Relaxed surfaces of Y3Ge5 (Fdd2)

Miller indices refer to the conventional cell with roughly a = 5.8 Å, b = 17.4 Å, c = 13.7 Å. A slab's termination, or an adsorbate's site, needn't be the most stable one. Unless it was free, the lattice is the bulk crystal's, which may come from another functional.

A (031) slab with O added as an adsorbate (80 Ge, 1 O and 48 Y atoms), relaxed in RPBE with the first 66 atoms held:
129
Lattice="11.6921 0 0 0 22.6171 0 0 0 26.108" pbc="T T F"
Ge 3.115 19.965 7.363
Ge 8.961 19.965 7.363
Ge 1.467 1.224 7.482
Ge 7.313 1.224 7.482
Ge 1.271 16.082 7.468
Ge 7.117 16.082 7.468
Ge 2.983 4.797 7.611
Ge 8.829 4.797 7.611
Ge 3.067 12.436 7.642
Ge 8.913 12.436 7.642
Y 4.351 0.006 8.276
Y 10.197 0.006 8.276
Y 0.058 3.786 8.287
Y 5.904 3.786 8.287
Y 4.304 15.065 8.286
Y 10.15 15.065 8.286
Ge 1.303 6.596 8.385
Ge 7.149 6.596 8.385
Ge 2.791 10.07 8.368
Ge 8.637 10.07 8.368
Y 0.002 11.4 8.358
Y 5.848 11.4 8.358
Ge 2.972 17.724 8.393
Ge 8.818 17.724 8.393
Y 0.053 18.775 8.377
Y 5.899 18.775 8.377
Ge 1.4 21.541 8.358
Ge 7.246 21.541 8.358
Y 4.249 7.393 8.487
Y 10.095 7.393 8.487
Ge 1.302 13.977 8.879
Ge 7.148 13.977 8.879
Ge 3.149 2.638 8.972
Ge 8.995 2.638 8.972
Ge 4.371 9.657 10.427
Ge 10.217 9.657 10.427
Ge 0.014 20.966 10.427
Ge 5.86 20.966 10.427
Ge 5.832 5.941 10.553
Ge 11.678 5.941 10.553
Ge 4.398 17.249 10.553
Ge 10.244 17.249 10.553
Y 2.831 4.897 10.898
Y 8.677 4.897 10.898
Y 1.369 8.682 10.934
Y 7.215 8.682 10.934
Y 1.554 16.205 10.898
Y 7.4 16.205 10.898
Y 3.015 19.99 10.934
Y 8.861 19.99 10.934
Y 1.462 1.032 10.96
Y 7.308 1.032 10.96
Y 2.923 12.341 10.96
Y 8.769 12.341 10.96
Ge 4.385 0.353 11.247
Ge 10.231 0.353 11.247
Ge 5.467 3.432 11.157
Ge 11.313 3.432 11.157
Ge 0 11.661 11.247
Ge 5.846 11.661 11.247
Ge 4.763 14.741 11.157
Ge 10.609 14.741 11.157
Ge 4.006 7.475 11.804
Ge 9.852 7.475 11.804
Ge 0.379 18.784 11.804
Ge 6.225 18.784 11.804
Ge 2.943 14.456 13.144
Ge 1.453 3.128 13.235
Ge 7.296 3.135 13.233
Ge 7.474 10.949 13.203
Ge 8.791 14.439 13.158
Ge 2.731 22.326 13.233
Ge 8.576 22.328 13.231
Ge 1.62 10.955 13.25
Y 11.644 5.883 13.618
Y 4.54 9.804 13.584
Y 10.335 9.795 13.573
Y 4.415 17.211 13.636
Y 10.258 17.206 13.643
Y 5.704 21.076 13.593
Y 11.551 21.077 13.597
Y 4.316 2.276 13.675
Y 10.162 2.268 13.672
Y 5.8 5.921 13.653
Y 0.08 13.59 13.687
Y 5.907 13.584 13.693
Ge 7.578 8.415 13.825
Ge 2.844 5.206 13.912
Ge 8.695 5.196 13.89
Ge 1.741 8.433 13.856
Ge 2.746 19.825 13.856
Ge 8.595 19.83 13.859
Ge 1.533 16.448 13.954
Ge 7.38 16.428 13.967
Ge 0.243 0.701 15.546
Ge 6.083 0.698 15.534
Ge 10.101 11.943 15.649
Ge 11.497 8.074 15.676
Ge 4.264 11.92 15.689
Ge 5.776 8.195 15.849
Ge 4.312 19.361 15.935
Ge 10.153 19.359 15.941
Ge 4.236 4.426 16.042
Ge 10.105 4.411 16.016
Y 7.36 10.817 16.103
Y 2.985 14.505 16.058
Y 8.837 14.528 16.08
Ge 0.029 15.793 16.084
Ge 5.848 15.787 16.095
Y 1.38 18.545 16.086
Y 7.227 18.535 16.086
Y 7.229 3.346 16.179
Y 1.382 3.353 16.18
Y 8.723 7.122 16.221
Y 3.007 22.143 16.162
Y 8.849 22.136 16.159
Y 2.879 7.252 16.33
Y 1.446 10.66 16.282
Ge 0.19 13.433 16.895
Ge 6.079 13.411 16.883
Ge 0.054 21.162 16.902
Ge 5.9 21.163 16.905
Ge 4.362 2.127 16.998
Ge 10.193 2.125 16.992
Ge 0.076 6.021 17.094
Ge 5.952 6.013 17.079
Ge 10.186 9.806 17.069
O 2.714 9.198 17.366
Ge 4.492 9.988 17.485

A (031) slab (80 Ge and 48 Y atoms), relaxed in RPBE with the first 66 atoms held:
128
Lattice="11.6921 0 0 0 22.6171 0 0 0 26.108" pbc="T T F"
Ge 3.115 19.965 7.363
Ge 8.961 19.965 7.363
Ge 1.467 1.224 7.482
Ge 7.313 1.224 7.482
Ge 1.271 16.082 7.468
Ge 7.117 16.082 7.468
Ge 2.983 4.797 7.611
Ge 8.829 4.797 7.611
Ge 3.067 12.436 7.642
Ge 8.913 12.436 7.642
Y 4.351 0.006 8.276
Y 10.197 0.006 8.276
Y 0.058 3.786 8.287
Y 5.904 3.786 8.287
Y 4.304 15.065 8.286
Y 10.15 15.065 8.286
Ge 1.303 6.596 8.385
Ge 7.149 6.596 8.385
Ge 2.791 10.07 8.368
Ge 8.637 10.07 8.368
Y 0.002 11.4 8.358
Y 5.848 11.4 8.358
Ge 2.972 17.724 8.393
Ge 8.818 17.724 8.393
Y 0.053 18.775 8.377
Y 5.899 18.775 8.377
Ge 1.4 21.541 8.358
Ge 7.246 21.541 8.358
Y 4.249 7.393 8.487
Y 10.095 7.393 8.487
Ge 1.302 13.977 8.879
Ge 7.148 13.977 8.879
Ge 3.149 2.638 8.972
Ge 8.995 2.638 8.972
Ge 4.371 9.657 10.427
Ge 10.217 9.657 10.427
Ge 0.014 20.966 10.427
Ge 5.86 20.966 10.427
Ge 5.832 5.941 10.553
Ge 11.678 5.941 10.553
Ge 4.398 17.249 10.553
Ge 10.244 17.249 10.553
Y 2.831 4.897 10.898
Y 8.677 4.897 10.898
Y 1.369 8.682 10.934
Y 7.215 8.682 10.934
Y 1.554 16.205 10.898
Y 7.4 16.205 10.898
Y 3.015 19.99 10.934
Y 8.861 19.99 10.934
Y 1.462 1.032 10.96
Y 7.308 1.032 10.96
Y 2.923 12.341 10.96
Y 8.769 12.341 10.96
Ge 4.385 0.353 11.247
Ge 10.231 0.353 11.247
Ge 5.467 3.432 11.157
Ge 11.313 3.432 11.157
Ge 0 11.661 11.247
Ge 5.846 11.661 11.247
Ge 4.763 14.741 11.157
Ge 10.609 14.741 11.157
Ge 4.006 7.475 11.804
Ge 9.852 7.475 11.804
Ge 0.379 18.784 11.804
Ge 6.225 18.784 11.804
Ge 1.457 3.139 13.227
Ge 7.303 3.139 13.226
Ge 1.619 10.956 13.228
Ge 7.465 10.954 13.227
Ge 2.944 14.441 13.159
Ge 8.793 14.445 13.157
Ge 2.733 22.331 13.232
Ge 8.578 22.331 13.233
Y 5.815 5.909 13.64
Y 11.66 5.908 13.639
Y 4.496 9.783 13.592
Y 10.342 9.782 13.592
Y 4.415 17.218 13.638
Y 10.261 17.217 13.637
Y 5.706 21.077 13.596
Y 11.554 21.078 13.595
Y 4.324 2.272 13.672
Y 10.17 2.272 13.673
Y 0.068 13.589 13.691
Y 5.916 13.59 13.692
Ge 1.753 8.41 13.83
Ge 7.601 8.408 13.827
Ge 2.869 5.202 13.889
Ge 8.715 5.2 13.89
Ge 2.751 19.833 13.858
Ge 8.595 19.831 13.857
Ge 1.543 16.449 13.953
Ge 7.388 16.449 13.955
Ge 0.244 0.699 15.545
Ge 6.095 0.701 15.538
Ge 4.232 11.95 15.668
Ge 10.075 11.949 15.663
Ge 5.8 8.149 15.806
Ge 11.641 8.146 15.802
Ge 4.313 19.364 15.937
Ge 10.159 19.366 15.937
Ge 4.261 4.413 16.018
Ge 10.108 4.416 16.022
Y 2.979 14.55 16.079
Y 8.829 14.549 16.077
Ge 0.018 15.818 16.077
Ge 5.863 15.818 16.077
Y 1.384 18.553 16.087
Y 7.229 18.554 16.089
Y 1.399 3.345 16.174
Y 7.245 3.346 16.175
Y 2.934 7.133 16.228
Y 8.779 7.134 16.229
Y 1.39 10.815 16.167
Y 7.239 10.815 16.166
Y 3.011 22.139 16.162
Y 8.855 22.139 16.163
Ge 0.178 13.467 16.902
Ge 6.032 13.467 16.9
Ge 0.06 21.166 16.91
Ge 5.902 21.169 16.91
Ge 4.367 2.128 16.993
Ge 10.207 2.129 16.994
Ge 0.119 6.013 17.094
Ge 5.959 6.012 17.094
Ge 4.294 9.836 17.067
Ge 10.149 9.839 17.074
